Relaxed structures from a DFT study of a Si vacancy near the interface of pseudomorphic Si0.75Ge0.25 on Si(001)

They can include metastable forms and reference structures, such as a clean host or a free molecule. Learned potentials proposed many of the starting structures, and made any amorphous part.

A periodic cell (Ge30Si209, charge +1, net moment 1 μB), relaxed in r2SCAN:
239
Lattice="12.174 0 0 0 12.174 0 0 0 32.9198" pbc="T T T"
Si 7.914 0.614 0.677
Si 11.56 1.864 0.689
Si 3.033 3.043 0.708
Si 6.675 4.293 0.68
Ge 10.336 5.487 0.708
Si 1.826 6.694 0.709
Si 5.468 7.934 0.703
Ge 9.118 9.144 0.71
Ge 0.626 10.319 0.692
Si 4.268 11.573 0.712
Ge 0.009 0.035 2.087
Si 3.656 1.224 2.078
Ge 7.305 2.453 2.078
Si 10.962 3.643 2.101
Si 2.404 4.859 2.062
Si 6.102 6.114 2.051
Si 9.746 7.318 2.118
Si 1.227 8.489 2.108
Si 4.856 9.747 2.086
Si 8.471 10.991 2.08
Ge 4.247 5.502 3.439
Si 7.907 6.713 3.436
Si 1.862 0.616 3.467
Si 5.467 1.804 3.46
Si 9.159 3.035 3.475
Si 0.598 4.281 3.458
Si 11.578 7.9 3.475
Si 3.039 9.141 3.466
Si 6.671 10.361 3.458
Ge 10.305 11.573 3.495
Si 6.087 0.008 4.839
Si 3.611 7.324 4.842
Si 7.294 8.522 4.79
Si 10.971 9.714 4.83
Si 2.464 10.978 4.825
Si 9.718 1.248 4.893
Ge 1.207 2.44 4.869
Ge 4.867 3.631 4.877
Ge 8.529 4.883 4.854
Si 0.002 6.082 4.857
Si 7.887 0.641 6.225
Si 1.822 6.684 6.226
Ge 5.48 7.887 6.206
Ge 9.134 9.081 6.204
Ge 0.619 10.368 6.224
Si 4.261 11.616 6.202
Si 11.534 1.826 6.271
Si 3.029 3.051 6.284
Si 6.706 4.254 6.264
Si 10.38 5.466 6.253
Si 12.172 0.027 7.644
Si 3.655 1.225 7.621
Si 7.303 2.44 7.623
Si 10.957 3.651 7.641
Si 2.428 4.878 7.627
Si 6.08 6.054 7.628
Si 9.721 7.249 7.622
Si 1.208 8.499 7.586
Ge 4.881 9.786 7.603
Ge 8.537 10.975 7.617
Si 1.834 0.626 8.992
Si 5.477 1.851 8.984
Si 9.126 3.028 9.001
Si 0.614 4.262 9.005
Si 4.262 5.442 8.992
Si 7.905 6.646 8.98
Ge 11.556 7.911 9.005
Ge 3.007 9.14 9.003
Si 6.71 10.351 9.005
Si 10.375 11.571 9.025
Ge 6.118 0.023 10.381
Si 9.732 1.208 10.372
Si 1.254 2.448 10.364
Si 4.868 3.641 10.387
Si 8.487 4.84 10.36
Si 0.025 6.071 10.389
Ge 3.659 7.264 10.413
Ge 7.313 8.498 10.383
Si 10.952 9.757 10.414
Si 2.379 10.981 10.377
Ge 11.592 1.79 11.748
Ge 10.322 5.501 11.741
Si 7.952 0.621 11.792
Si 3.048 3.045 11.765
Si 6.69 4.249 11.76
Si 1.81 6.664 11.797
Si 5.498 7.864 11.802
Si 9.138 9.153 11.784
Si 0.609 10.335 11.772
Ge 4.224 11.57 11.766
Si 7.324 2.445 13.136
Si 9.698 7.328 13.146
Si 1.24 8.516 13.129
Si 3.617 1.23 13.155
Ge 10.959 3.649 13.18
Si 2.448 4.854 13.156
Si 6.094 6.051 13.169
Ge 4.881 9.705 13.188
Si 8.53 10.964 13.16
Si 0.012 12.127 13.166
Si 1.831 0.562 14.522
Ge 5.482 1.816 14.537
Si 9.099 3.061 14.545
Si 0.648 4.245 14.529
Si 4.262 5.459 14.54
Si 7.907 6.692 14.535
Ge 11.556 7.935 14.513
Si 10.358 11.546 14.523
Si 3.022 9.094 14.556
Si 6.733 10.348 14.558
Ge 9.726 1.209 15.92
Ge 1.232 2.402 15.926
Si 4.869 3.658 15.938
Si 8.517 4.877 15.913
Ge 0.021 6.061 15.931
Si 3.659 7.282 15.912
Si 7.314 8.514 15.913
Si 10.949 9.76 15.927
Si 2.434 10.93 15.906
Si 6.093 12.139 15.938
Si 7.896 0.579 17.319
Si 11.564 1.814 17.327
Si 3.069 3.023 17.321
Si 6.702 4.259 17.281
Si 10.332 5.454 17.3
Si 1.864 6.687 17.31
Si 5.483 7.906 17.272
Si 9.136 9.118 17.285
Si 0.611 10.342 17.28
Si 4.252 11.542 17.279
Si 7.302 2.428 18.649
Si 6.094 6.083 18.64
Si 1.226 8.517 18.649
Si 4.864 9.725 18.645
Si 3.652 1.175 18.676
Si 10.956 3.644 18.671
Si 2.448 4.854 18.666
Si 9.747 7.295 18.651
Si 8.531 10.926 18.673
Si 0.004 12.148 18.669
Si 5.481 1.815 20.013
Si 9.128 3.031 20.018
Si 0.62 4.256 20.023
Si 4.275 5.466 20.011
Si 7.917 6.69 20.006
Si 11.579 7.898 20.014
Si 3.042 9.118 20.021
Si 6.688 10.334 20.009
Si 10.368 11.54 20.042
Si 1.812 0.563 20.054
Si 9.736 1.2 21.378
Si 1.221 2.419 21.379
Si 4.879 3.646 21.371
Si 8.529 4.867 21.37
Si 0.025 6.093 21.393
Si 3.654 7.292 21.371
Si 7.297 8.512 21.363
Si 10.982 9.695 21.419
Si 2.409 10.882 21.449
Si 6.086 12.164 21.367
Si 7.904 0.602 22.732
Si 11.563 1.815 22.726
Si 3.051 3.04 22.724
Si 6.705 4.258 22.729
Si 10.363 5.477 22.725
Si 1.854 6.701 22.746
Si 5.478 7.901 22.723
Si 9.114 9.126 22.725
Si 4.256 11.566 22.73
Si 0.594 10.256 22.877
Si 3.646 1.216 24.09
Si 7.306 2.434 24.089
Si 10.965 3.649 24.09
Si 2.452 4.875 24.08
Si 6.115 6.093 24.084
Si 9.799 7.329 24.07
Si 4.822 9.721 24.064
Si 8.497 10.949 24.088
Si 12.157 12.156 24.111
Si 1.809 0.637 25.449
Si 5.472 1.834 25.443
Si 9.13 3.055 25.445
Si 0.619 4.286 25.436
Si 4.279 5.481 25.438
Si 7.951 6.714 25.444
Si 11.657 8.041 25.356
Si 2.987 9.143 25.424
Si 6.659 10.345 25.452
Si 10.311 11.59 25.464
Si 0.04 6.168 26.73
Si 6.069 0.005 26.802
Si 9.723 1.242 26.82
Si 1.212 2.464 26.812
Si 4.875 3.66 26.806
Si 8.532 4.885 26.8
Si 3.613 7.309 26.764
Si 7.303 8.528 26.794
Si 10.963 9.766 26.79
Si 2.39 10.963 26.784
Si 10.367 5.528 28.122
Si 5.463 7.933 28.138
Si 7.896 0.621 28.169
Si 11.561 1.849 28.169
Si 3.044 3.061 28.166
Si 6.698 4.273 28.163
Si 1.822 6.713 28.164
Si 9.127 9.141 28.158
Si 0.594 10.37 28.178
Si 4.247 11.563 28.155
Si 12.171 0.025 29.532
Si 3.637 1.226 29.52
Si 7.293 2.447 29.529
Si 10.966 3.693 29.509
Si 2.433 4.886 29.524
Si 6.063 6.098 29.507
Si 9.737 7.318 29.512
Si 1.216 8.54 29.525
Si 4.859 9.742 29.513
Si 8.519 10.973 29.521
Si 1.823 0.622 30.895
Si 5.466 1.833 30.89
Si 9.128 3.068 30.87
Si 0.612 4.281 30.887
Si 4.25 5.494 30.892
Si 7.894 6.714 30.865
Si 11.56 7.922 30.877
Si 3.046 9.136 30.889
Si 6.688 10.358 30.878
Si 10.345 11.587 30.884
Si 9.741 1.241 32.246
Si 8.488 4.882 32.225
Si 0.014 6.11 32.244
Si 7.272 8.526 32.234
Si 10.949 9.749 32.22
Si 2.469 10.972 32.24
Si 6.082 0.007 32.25
Si 1.215 2.452 32.252
Si 4.849 3.662 32.254
Si 3.646 7.315 32.266

A periodic cell (Ge30Si209, charge +2), relaxed in r2SCAN:
239
Lattice="12.174 0 0 0 12.174 0 0 0 32.9198" pbc="T T T"
Si 7.915 0.61 0.683
Si 11.564 1.863 0.69
Si 3.039 3.04 0.706
Si 6.68 4.294 0.686
Ge 10.34 5.482 0.71
Si 1.828 6.69 0.706
Si 5.468 7.929 0.702
Ge 9.121 9.142 0.713
Ge 0.628 10.317 0.69
Si 4.269 11.573 0.714
Ge 0.011 0.034 2.087
Si 3.657 1.223 2.078
Ge 7.307 2.451 2.081
Si 10.966 3.641 2.103
Si 2.407 4.857 2.06
Si 6.104 6.115 2.054
Si 9.749 7.316 2.117
Si 1.229 8.487 2.105
Si 4.855 9.744 2.083
Si 8.472 10.988 2.084
Ge 4.249 5.503 3.438
Si 7.91 6.716 3.436
Si 1.862 0.617 3.466
Si 5.468 1.805 3.459
Si 9.161 3.036 3.475
Si 0.602 4.282 3.458
Si 11.58 7.9 3.474
Si 3.039 9.142 3.464
Si 6.67 10.359 3.457
Ge 10.306 11.574 3.494
Si 6.086 0.009 4.837
Si 3.611 7.325 4.84
Si 7.294 8.524 4.789
Si 10.972 9.716 4.827
Si 2.463 10.98 4.823
Si 9.719 1.25 4.891
Ge 1.207 2.441 4.867
Ge 4.867 3.633 4.875
Ge 8.53 4.885 4.852
Si 0.003 6.084 4.855
Si 7.886 0.644 6.221
Si 10.381 5.47 6.25
Si 1.822 6.688 6.224
Ge 5.479 7.89 6.203
Ge 9.134 9.086 6.201
Ge 0.618 10.372 6.221
Si 4.26 11.62 6.199
Si 11.534 1.831 6.268
Si 3.029 3.055 6.281
Si 6.706 4.258 6.26
Si 12.171 0.032 7.641
Si 3.654 1.23 7.617
Si 7.302 2.444 7.618
Si 10.956 3.655 7.637
Si 2.426 4.883 7.623
Si 6.078 6.059 7.622
Si 9.72 7.254 7.617
Si 1.206 8.504 7.582
Ge 4.88 9.791 7.598
Ge 8.536 10.98 7.612
Si 1.832 0.634 8.988
Si 5.475 1.859 8.978
Si 9.124 3.035 8.995
Si 0.611 4.27 9
Si 4.26 5.449 8.986
Si 7.902 6.653 8.973
Ge 11.553 7.919 9
Ge 3.005 9.148 8.997
Si 6.709 10.358 8.999
Si 10.374 11.579 9.021
Ge 6.116 0.032 10.374
Si 9.729 1.217 10.366
Si 1.252 2.457 10.358
Si 4.865 3.65 10.38
Si 8.483 4.848 10.353
Si 0.021 6.08 10.383
Ge 3.655 7.273 10.405
Ge 7.31 8.505 10.375
Si 10.949 9.764 10.407
Si 2.376 10.99 10.371
Ge 11.588 1.801 11.741
Ge 10.316 5.512 11.734
Si 7.949 0.633 11.786
Si 3.045 3.057 11.758
Si 6.685 4.26 11.753
Si 1.807 6.676 11.789
Si 5.495 7.875 11.792
Si 9.133 9.162 11.774
Si 0.605 10.345 11.764
Ge 4.222 11.582 11.757
Si 3.613 1.242 13.145
Si 7.321 2.46 13.129
Si 2.444 4.867 13.147
Si 9.69 7.341 13.139
Si 1.236 8.527 13.119
Si 8.525 10.974 13.149
Ge 10.953 3.662 13.171
Si 6.089 6.063 13.16
Ge 4.876 9.716 13.176
Si 0.007 12.139 13.157
Si 1.827 0.576 14.511
Ge 5.477 1.83 14.528
Si 9.092 3.081 14.538
Si 0.643 4.26 14.518
Si 4.259 5.474 14.53
Si 7.9 6.707 14.53
Ge 11.55 7.949 14.502
Si 3.019 9.107 14.544
Si 6.727 10.361 14.548
Si 10.349 11.559 14.511
Ge 9.715 1.224 15.902
Ge 1.226 2.418 15.91
Si 4.867 3.673 15.927
Si 8.511 4.899 15.912
Ge 0.015 6.077 15.919
Si 3.655 7.297 15.901
Si 7.303 8.532 15.907
Si 10.943 9.775 15.913
Si 2.428 10.943 15.891
Si 6.089 12.151 15.926
Si 7.887 0.598 17.31
Si 11.55 1.836 17.301
Si 3.061 3.045 17.305
Si 6.694 4.277 17.276
Si 10.332 5.476 17.296
Si 1.862 6.698 17.294
Si 5.472 7.922 17.273
Si 9.132 9.137 17.276
Si 0.604 10.36 17.265
Si 4.243 11.555 17.27
Si 12.164 0.001 18.635
Si 7.292 2.442 18.64
Si 6.088 6.101 18.638
Si 9.736 7.323 18.646
Si 1.221 8.532 18.623
Si 4.857 9.752 18.647
Si 3.657 1.197 18.652
Si 10.942 3.656 18.654
Si 2.443 4.872 18.655
Si 8.519 10.94 18.659
Si 1.789 0.606 20.023
Si 5.467 1.829 20.011
Si 9.116 3.043 20.006
Si 0.605 4.268 19.996
Si 4.271 5.485 20.005
Si 7.919 6.704 20.005
Si 11.595 7.923 20.011
Si 3.011 9.133 20.027
Si 6.687 10.346 20.015
Si 10.371 11.563 20.03
Si 6.064 -0.001 21.358
Si 9.715 1.213 21.363
Si 1.212 2.449 21.362
Si 4.869 3.662 21.367
Si 8.517 4.871 21.363
Si 0 6.087 21.36
Si 3.671 7.314 21.362
Si 7.323 8.528 21.361
Si 10.985 9.733 21.373
Si 2.415 10.965 21.377
Si 7.893 0.601 22.732
Si 11.568 1.788 22.703
Si 3.033 3.074 22.718
Si 6.695 4.266 22.727
Si 10.352 5.463 22.716
Si 1.818 6.748 22.701
Si 5.494 7.927 22.731
Si 9.169 9.134 22.741
Si 4.222 11.574 22.749
Si 3.652 1.252 24.087
Si 7.303 2.437 24.083
Si 10.959 3.633 24.087
Si 2.427 4.905 24.088
Si 6.088 6.094 24.084
Si 9.735 7.287 24.085
Si 1.202 8.565 24.066
Si 4.878 9.751 24.086
Si 8.519 10.955 24.086
Si 0.02 12.158 24.078
Si 1.838 0.598 25.428
Si 5.481 1.838 25.447
Si 9.131 3.039 25.44
Si 0.607 4.271 25.431
Si 4.258 5.496 25.438
Si 7.91 6.696 25.448
Si 11.551 7.951 25.419
Si 3.028 9.178 25.419
Si 10.365 11.541 25.423
Si 6.697 10.354 25.454
Si 6.085 0.009 26.806
Si 9.756 1.223 26.796
Si 1.206 2.443 26.796
Si 4.867 3.664 26.801
Si 8.52 4.869 26.803
Si 0.009 6.104 26.791
Si 3.632 7.318 26.786
Si 7.305 8.526 26.805
Si 10.953 9.745 26.82
Si 2.438 10.973 26.819
Si 5.468 7.928 28.149
Si 7.919 0.607 28.156
Si 11.569 1.832 28.165
Si 3.046 3.045 28.154
Si 6.692 4.266 28.163
Si 10.345 5.493 28.151
Si 1.823 6.714 28.159
Si 9.123 9.138 28.174
Si 0.61 10.358 28.169
Si 4.266 11.577 28.175
Si 0.006 0.009 29.531
Si 3.652 1.23 29.532
Si 7.305 2.439 29.521
Si 10.96 3.668 29.523
Si 2.43 4.877 29.514
Si 6.07 6.094 29.514
Si 9.732 7.308 29.524
Si 1.218 8.534 29.531
Si 4.872 9.743 29.524
Si 8.52 10.968 29.532
Si 1.829 0.618 30.893
Si 5.48 1.834 30.894
Si 9.127 3.052 30.881
Si 0.615 4.273 30.884
Si 4.253 5.484 30.886
Si 7.895 6.706 30.875
Si 11.561 7.915 30.878
Si 3.053 9.132 30.888
Si 6.691 10.357 30.888
Si 10.351 11.582 30.885
Si 8.491 4.876 32.231
Si 0.016 6.104 32.243
Si 7.275 8.523 32.241
Si 10.951 9.744 32.222
Si 2.472 10.967 32.241
Si 6.085 0.005 32.257
Si 9.743 1.231 32.254
Si 1.22 2.446 32.252
Si 4.858 3.661 32.257
Si 3.647 7.308 32.261

A periodic cell (Ge30Si209, charge +2), relaxed in r2SCAN:
239
Lattice="12.174 0 0 0 12.174 0 0 0 32.9198" pbc="T T T"
Si 7.918 0.606 0.683
Si 11.565 1.856 0.693
Si 3.039 3.035 0.711
Si 6.679 4.286 0.685
Ge 10.34 5.48 0.714
Si 1.829 6.687 0.712
Si 5.471 7.928 0.708
Ge 9.122 9.138 0.716
Ge 0.63 10.313 0.695
Si 4.274 11.566 0.713
Ge 0.012 0.03 2.09
Si 3.662 1.218 2.079
Ge 7.309 2.447 2.083
Si 10.966 3.636 2.104
Si 2.407 4.853 2.064
Si 6.104 6.109 2.054
Si 9.748 7.312 2.121
Si 1.23 8.483 2.11
Si 4.859 9.742 2.089
Si 8.474 10.984 2.087
Ge 4.249 5.498 3.441
Si 7.909 6.71 3.438
Si 1.866 0.613 3.468
Si 5.47 1.801 3.462
Si 9.162 3.032 3.477
Si 0.602 4.277 3.46
Si 11.58 7.897 3.477
Si 3.041 9.138 3.467
Si 6.673 10.357 3.461
Ge 10.308 11.571 3.498
Si 6.088 0.006 4.841
Si 3.612 7.322 4.843
Si 7.295 8.519 4.792
Si 10.972 9.712 4.831
Si 2.465 10.976 4.826
Si 9.72 1.246 4.894
Ge 1.209 2.437 4.869
Ge 4.869 3.629 4.878
Ge 8.531 4.88 4.855
Si 0.003 6.079 4.857
Si 7.888 0.641 6.225
Si 1.822 6.684 6.226
Ge 5.48 7.886 6.206
Ge 9.135 9.082 6.204
Ge 0.62 10.368 6.224
Si 4.261 11.616 6.203
Si 11.535 1.827 6.27
Si 3.03 3.051 6.284
Si 6.707 4.254 6.264
Si 10.382 5.466 6.253
Si 12.172 0.028 7.643
Si 3.655 1.226 7.62
Si 7.303 2.441 7.622
Si 10.957 3.652 7.639
Si 2.428 4.879 7.625
Si 6.08 6.056 7.627
Si 9.721 7.251 7.62
Si 1.208 8.5 7.585
Ge 4.88 9.787 7.601
Ge 8.537 10.976 7.615
Si 1.832 0.63 8.991
Si 5.476 1.855 8.981
Si 9.126 3.031 8.998
Si 0.613 4.266 9.002
Si 4.261 5.446 8.989
Si 7.904 6.651 8.977
Ge 11.555 7.915 9.003
Ge 3.006 9.144 9.001
Si 6.709 10.354 9.002
Si 10.375 11.575 9.023
Ge 6.115 0.027 10.377
Si 9.729 1.213 10.369
Si 1.251 2.453 10.361
Si 4.865 3.646 10.383
Si 8.485 4.844 10.356
Si 0.024 6.076 10.385
Ge 3.657 7.269 10.408
Ge 7.312 8.504 10.38
Si 10.951 9.761 10.411
Si 2.377 10.987 10.375
Ge 11.588 1.798 11.745
Ge 10.32 5.507 11.735
Si 7.949 0.627 11.787
Si 3.045 3.053 11.76
Si 6.687 4.256 11.754
Si 1.808 6.672 11.792
Si 5.496 7.871 11.795
Si 9.136 9.161 11.78
Si 0.606 10.342 11.769
Ge 4.221 11.578 11.761
Si 3.612 1.24 13.15
Si 7.319 2.452 13.129
Si 2.444 4.862 13.15
Si 9.695 7.335 13.14
Si 1.237 8.524 13.124
Ge 10.951 3.658 13.177
Si 6.091 6.059 13.161
Ge 4.878 9.713 13.18
Si 8.527 10.973 13.156
Si 0.008 12.137 13.162
Si 1.827 0.573 14.517
Ge 5.478 1.827 14.53
Si 9.089 3.072 14.54
Si 0.643 4.256 14.521
Si 4.259 5.471 14.529
Si 7.904 6.7 14.527
Ge 11.551 7.945 14.506
Si 3.02 9.104 14.548
Si 6.728 10.357 14.549
Si 10.354 11.559 14.52
Ge 9.719 1.224 15.917
Ge 1.227 2.417 15.92
Si 4.866 3.674 15.929
Si 8.503 4.888 15.912
Ge 0.013 6.071 15.924
Si 3.655 7.292 15.903
Si 7.31 8.522 15.9
Si 10.944 9.77 15.921
Si 2.432 10.942 15.898
Si 6.089 12.15 15.927
Si 7.887 0.593 17.311
Si 11.561 1.833 17.321
Si 3.067 3.044 17.308
Si 6.687 4.274 17.286
Si 10.323 5.464 17.29
Si 1.858 6.7 17.298
Si 5.481 7.916 17.26
Si 9.127 9.13 17.273
Si 0.607 10.355 17.269
Si 4.251 11.555 17.269
Si 7.295 2.44 18.646
Si 9.729 7.302 18.634
Si 1.219 8.53 18.636
Si 4.872 9.736 18.63
Si 3.658 1.2 18.657
Si 10.945 3.661 18.671
Si 2.438 4.874 18.662
Si 6.074 6.104 18.651
Si 8.522 10.937 18.661
Si 0.001 12.164 18.656
Si 1.815 0.603 20.019
Si 5.476 1.829 20.012
Si 9.121 3.035 20.013
Si 0.617 4.268 20.02
Si 4.248 5.485 20.025
Si 7.909 6.698 20.003
Si 11.563 7.908 19.984
Si 3.045 9.136 19.992
Si 6.687 10.344 20.007
Si 10.36 11.557 20.021
Si 6.09 0.003 21.364
Si 9.735 1.203 21.373
Si 1.215 2.435 21.379
Si 4.868 3.663 21.375
Si 8.511 4.866 21.362
Si 12.159 6.112 21.385
Si 3.631 7.34 21.394
Si 7.297 8.52 21.362
Si 10.967 9.699 21.389
Si 2.448 10.93 21.392
Si 7.908 0.604 22.732
Si 11.567 1.8 22.72
Si 3.036 3.073 22.722
Si 6.696 4.262 22.731
Si 10.343 5.454 22.72
Si 1.8 6.728 22.74
Si 5.478 7.919 22.731
Si 9.119 9.126 22.727
Si 0.618 10.321 22.739
Si 4.262 11.59 22.728
Si 3.643 1.242 24.092
Si 7.304 2.434 24.087
Si 10.962 3.632 24.091
Si 2.427 4.916 24.106
Si 6.103 6.096 24.084
Si 9.777 7.304 24.063
Si 4.825 9.741 24.071
Si 8.502 10.947 24.086
Si 0.003 12.134 24.11
Si 5.476 1.833 25.446
Si 9.13 3.039 25.447
Si 0.61 4.256 25.448
Si 4.278 5.485 25.449
Si 11.588 7.915 25.433
Si 3.007 9.139 25.434
Si 1.823 0.622 25.45
Si 7.937 6.7 25.453
Si 6.669 10.345 25.454
Si 10.326 11.567 25.452
Si 6.075 0.002 26.804
Si 9.735 1.222 26.816
Si 1.218 2.44 26.818
Si 4.873 3.655 26.808
Si 8.53 4.869 26.803
Si 0.036 6.099 26.788
Si 3.622 7.31 26.779
Si 7.306 8.523 26.796
Si 10.99 9.748 26.784
Si 2.405 10.955 26.791
Si 7.906 0.61 28.167
Si 11.565 1.832 28.173
Si 3.048 3.049 28.169
Si 6.696 4.263 28.168
Si 10.347 5.495 28.155
Si 1.833 6.701 28.18
Si 5.472 7.926 28.151
Si 9.138 9.123 28.155
Si 0.609 10.355 28.182
Si 4.259 11.556 28.162
Si 0.002 0.011 29.535
Si 3.644 1.218 29.525
Si 7.299 2.435 29.53
Si 10.967 3.666 29.527
Si 2.441 4.872 29.534
Si 6.071 6.089 29.515
Si 9.741 7.308 29.523
Si 1.221 8.528 29.535
Si 4.867 9.736 29.52
Si 8.531 10.962 29.518
Si 1.829 0.612 30.897
Si 5.474 1.823 30.893
Si 9.127 3.052 30.883
Si 0.617 4.27 30.894
Si 4.258 5.484 30.899
Si 7.897 6.705 30.875
Si 11.565 7.914 30.885
Si 3.054 9.127 30.895
Si 6.7 10.347 30.88
Si 10.351 11.576 30.887
Si 8.493 4.872 32.232
Si 0.017 6.101 32.25
Si 7.276 8.519 32.241
Si 10.952 9.741 32.226
Si 2.473 10.963 32.244
Si 9.744 1.227 32.254
Si 1.22 2.441 32.255
Si 4.856 3.652 32.259
Si 3.651 7.306 32.27
Si 6.09 12.172 32.252

A periodic cell (Ge30Si209, charge +1, net moment 1 μB), relaxed in r2SCAN:
239
Lattice="12.174 0 0 0 12.174 0 0 0 32.9198" pbc="T T T"
Si 7.903 0.593 0.686
Si 11.554 1.849 0.691
Si 3.028 3.027 0.709
Si 6.666 4.276 0.684
Ge 10.328 5.472 0.709
Si 1.818 6.68 0.71
Si 5.458 7.92 0.709
Ge 9.11 9.131 0.712
Ge 0.618 10.306 0.693
Si 4.257 11.56 0.718
Ge 0.005 0.023 2.09
Si 3.65 1.212 2.082
Ge 7.301 2.438 2.082
Si 10.958 3.63 2.102
Si 2.399 4.846 2.062
Si 6.095 6.1 2.054
Si 9.741 7.305 2.118
Si 1.222 8.477 2.109
Si 4.849 9.734 2.09
Si 8.464 10.974 2.088
Ge 4.242 5.491 3.441
Si 7.902 6.703 3.437
Si 1.857 0.607 3.471
Si 5.463 1.793 3.463
Si 9.155 3.025 3.477
Si 0.594 4.271 3.459
Si 11.573 7.89 3.476
Si 3.033 9.131 3.469
Si 6.664 10.348 3.464
Ge 10.3 11.564 3.497
Si 6.084 -0.001 4.843
Si 3.608 7.315 4.844
Si 7.29 8.511 4.793
Si 10.968 9.706 4.831
Si 2.461 10.97 4.828
Si 9.716 1.24 4.894
Ge 1.204 2.433 4.87
Ge 4.866 3.623 4.879
Ge 8.528 4.874 4.855
Si 0 6.074 4.858
Si 7.885 0.636 6.226
Si 1.819 6.679 6.228
Ge 5.477 7.88 6.209
Ge 9.132 9.076 6.205
Ge 0.616 10.363 6.226
Si 4.258 11.61 6.205
Si 11.532 1.822 6.272
Si 3.027 3.046 6.285
Si 6.705 4.249 6.266
Si 10.379 5.461 6.254
Si -0.001 0.024 7.645
Si 3.655 1.222 7.623
Si 7.304 2.436 7.624
Si 10.958 3.648 7.642
Si 2.429 4.874 7.627
Si 6.081 6.051 7.63
Si 9.723 7.247 7.622
Si 1.209 8.496 7.587
Ge 4.881 9.782 7.604
Ge 8.538 10.972 7.617
Si 1.834 0.626 8.994
Si 5.478 1.851 8.984
Si 9.127 3.028 9.001
Si 0.616 4.262 9.005
Si 4.263 5.442 8.993
Si 7.907 6.647 8.98
Ge 11.557 7.911 9.006
Ge 3.007 9.14 9.005
Si 6.711 10.351 9.005
Si 10.376 11.571 9.026
Ge 6.121 0.024 10.381
Si 9.735 1.21 10.372
Si 1.258 2.449 10.365
Si 4.871 3.642 10.387
Si 8.491 4.842 10.36
Si 0.03 6.073 10.388
Ge 3.664 7.266 10.412
Ge 7.319 8.502 10.383
Si 10.957 9.759 10.414
Si 2.382 10.984 10.379
Ge 11.595 1.794 11.749
Ge 10.327 5.505 11.739
Si 7.956 0.626 11.791
Si 3.052 3.05 11.765
Si 6.694 4.254 11.758
Si 1.815 6.669 11.797
Si 5.504 7.87 11.8
Si 9.144 9.159 11.784
Si 0.612 10.34 11.774
Ge 4.227 11.576 11.767
Si 7.331 2.452 13.134
Si 9.707 7.334 13.143
Si 1.247 8.522 13.129
Si 3.623 1.238 13.156
Ge 10.964 3.656 13.181
Si 2.455 4.86 13.155
Si 6.103 6.058 13.165
Ge 4.888 9.711 13.186
Si 8.539 10.973 13.161
Si 0.018 12.135 13.168
Si 1.838 0.572 14.524
Ge 5.491 1.827 14.536
Si 9.103 3.07 14.545
Si 0.655 4.254 14.528
Si 4.272 5.471 14.534
Si 7.917 6.699 14.53
Ge 11.563 7.944 14.512
Si 10.365 11.559 14.527
Si 3.03 9.103 14.555
Si 6.741 10.357 14.554
Ge 9.735 1.226 15.926
Ge 1.24 2.415 15.928
Si 4.881 3.675 15.934
Si 8.522 4.887 15.914
Ge 0.029 6.07 15.93
Si 3.669 7.291 15.909
Si 7.327 8.522 15.903
Si 10.959 9.77 15.927
Si 2.446 10.941 15.905
Si 6.108 12.151 15.934
Si 7.907 0.591 17.323
Si 11.576 1.835 17.335
Si 3.082 3.047 17.314
Si 6.708 4.272 17.286
Si 10.34 5.463 17.297
Si 1.873 6.7 17.307
Si 5.5 7.915 17.262
Si 9.144 9.128 17.28
Si 0.622 10.355 17.277
Si 4.269 11.557 17.271
Si 6.099 6.1 18.648
Si 9.749 7.302 18.641
Si 1.238 8.53 18.645
Si 4.894 9.739 18.628
Si 3.676 1.203 18.658
Si 7.314 2.442 18.653
Si 10.966 3.668 18.686
Si 2.453 4.873 18.671
Si 8.549 10.934 18.675
Si 0.018 12.164 18.667
Si 1.837 0.608 20.023
Si 5.492 1.833 20.016
Si 9.14 3.035 20.025
Si 0.633 4.284 20.044
Si 4.276 5.484 20.019
Si 7.929 6.696 20.008
Si 11.581 7.905 19.996
Si 3.073 9.14 19.988
Si 6.708 10.342 20.011
Si 10.39 11.541 20.045
Si 6.109 0.006 21.364
Si 9.755 1.198 21.381
Si 1.229 2.437 21.386
Si 4.881 3.664 21.379
Si 8.535 4.869 21.374
Si 0.019 6.135 21.418
Si 3.665 7.334 21.374
Si 7.326 8.52 21.367
Si 11.012 9.687 21.422
Si 2.468 10.936 21.385
Si 7.925 0.6 22.735
Si 11.588 1.778 22.734
Si 3.039 3.097 22.732
Si 6.708 4.264 22.738
Si 10.364 5.463 22.74
Si 5.501 7.92 22.723
Si 9.148 9.111 22.741
Si 4.28 11.6 22.721
Si 1.843 6.832 22.758
Si 0.708 10.24 22.777
Si 3.643 1.249 24.09
Si 7.309 2.43 24.09
Si 10.967 3.62 24.096
Si 2.41 4.953 24.101
Si 6.088 6.092 24.091
Si 9.757 7.29 24.104
Si 4.847 9.746 24.062
Si 8.516 10.94 24.088
Si 0.024 12.091 24.108
Si 2.983 9.126 25.345
Si 1.821 0.62 25.449
Si 5.475 1.83 25.445
Si 4.261 5.479 25.448
Si 9.13 3.034 25.452
Si 0.601 4.273 25.45
Si 7.916 6.688 25.454
Si 11.563 7.918 25.461
Si 6.679 10.339 25.451
Si 10.339 11.547 25.457
Si 9.732 1.209 26.81
Si 1.207 2.444 26.81
Si 4.862 3.649 26.808
Si 8.515 4.861 26.812
Si 12.158 6.094 26.809
Si 3.589 7.315 26.752
Si 7.29 8.514 26.802
Si 10.939 9.725 26.815
Si 2.388 10.928 26.76
Si 6.068 12.167 26.8
Si 5.443 7.922 28.133
Si 4.239 11.537 28.141
Si 7.897 0.6 28.166
Si 11.555 1.828 28.171
Si 3.035 3.042 28.167
Si 6.683 4.255 28.168
Si 10.332 5.473 28.173
Si 1.809 6.696 28.164
Si 9.108 9.127 28.177
Si 0.592 10.341 28.166
Si 12.167 -0.001 29.525
Si 3.628 1.201 29.513
Si 7.285 2.425 29.529
Si 10.943 3.649 29.539
Si 2.426 4.87 29.525
Si 6.048 6.086 29.507
Si 9.717 7.297 29.528
Si 1.207 8.521 29.529
Si 4.85 9.728 29.515
Si 8.501 10.956 29.534
Si 1.815 0.602 30.892
Si 5.457 1.809 30.887
Si 9.11 3.033 30.892
Si 0.603 4.262 30.889
Si 4.242 5.476 30.895
Si 7.877 6.698 30.873
Si 11.55 7.905 30.879
Si 3.038 9.12 30.89
Si 6.673 10.344 30.888
Si 10.339 11.569 30.883
Si 8.475 4.864 32.23
Si 0.006 6.094 32.246
Si 7.26 8.511 32.241
Si 10.941 9.733 32.222
Si 2.461 10.956 32.242
Si 9.73 1.213 32.259
Si 1.21 2.434 32.252
Si 4.842 3.642 32.253
Si 3.639 7.299 32.267
Si 6.069 12.165 32.258
